Crystal record: Nb2V3Rh (P63/mmc)

The starting structure is a guess, made by putting other elements into another crystal's structure, and relaxing or resizing it with learned potentials.

How was it computed?
Structure relaxed by r2SCAN in our DFT code. Relaxed separately: PBEsol (our DFT code), the machine-learned potential PET-OMat-S and the hybrid HSE06 (our DFT code).

Computing times, on virtual CPUs of a shared AMD EPYC server
Method | k-points | One run
r2SCAN (our DFT code) | 8×8×4 | 58 s on 1 CPU
r2SCAN (VASP) | 8×8×4 | not given
PBEsol (our DFT code) | 8×8×4 | 32 s on 1 CPU
MS-PBEl (VASP) | 8×8×4 | not given
r2SCAN (our DFT code, second run) | 8×8×4 | 39 s on 1 CPU
HSE06 (our DFT code) | 8×8×4 | 78 s on 8 CPUs
PET-OMat-S | n/a | under 1 s on 1 CPU
One run is the wall time to compute the 12-atom cell from scratch, at fixed geometry with those k-points, plus any analysis of its bands, orbitals and charges, which differs between methods.

HSE06 tends to make a metal's bands too wide and its moments too large, so a GGA is often nearer to measurement. The density of states is a broadened average over interpolated bands, and can be 20% or more from the value at the Fermi level itself. The k-mesh alone can make changes of about 3% in the density of states, so its trend here is hardly resolved.

Where are the atoms?
{"space_group": "P63/mmc (No. 194)", "abc_angstrom": [5.009, 5.009, 8.35], "angles": [90, 90, 120], "sites": [["V", "6h", 0.3434, 0.1717, 0.25], ["Nb", "4f", 0.3333, 0.6667, 0.0565], ["Rh", "2a", 0, 0, 0]]}

What does the calculation predict?
Property | Method and value
Formation energy (eV/atom) | r2SCAN gives −0.255, PBEsol gives −0.229, PET-OMat-S gives −0.232, HSE06 gives −0.305
Bulk modulus (GPa) | PBEsol gives 219, PET-OMat-S gives 186, HSE06 gives 230
Density of states within 0.4 eV of E_F (states/eV per atom) | r2SCAN gives 0.99, PBEsol gives 1.05, HSE06 gives 0.69
Shear modulus (GPa) | PBEsol gives 82, PET-OMat-S gives 64, HSE06 gives 87

What is known of its stability?
At 0 K, PBEsol finds no imaginary vibration at the zone centre.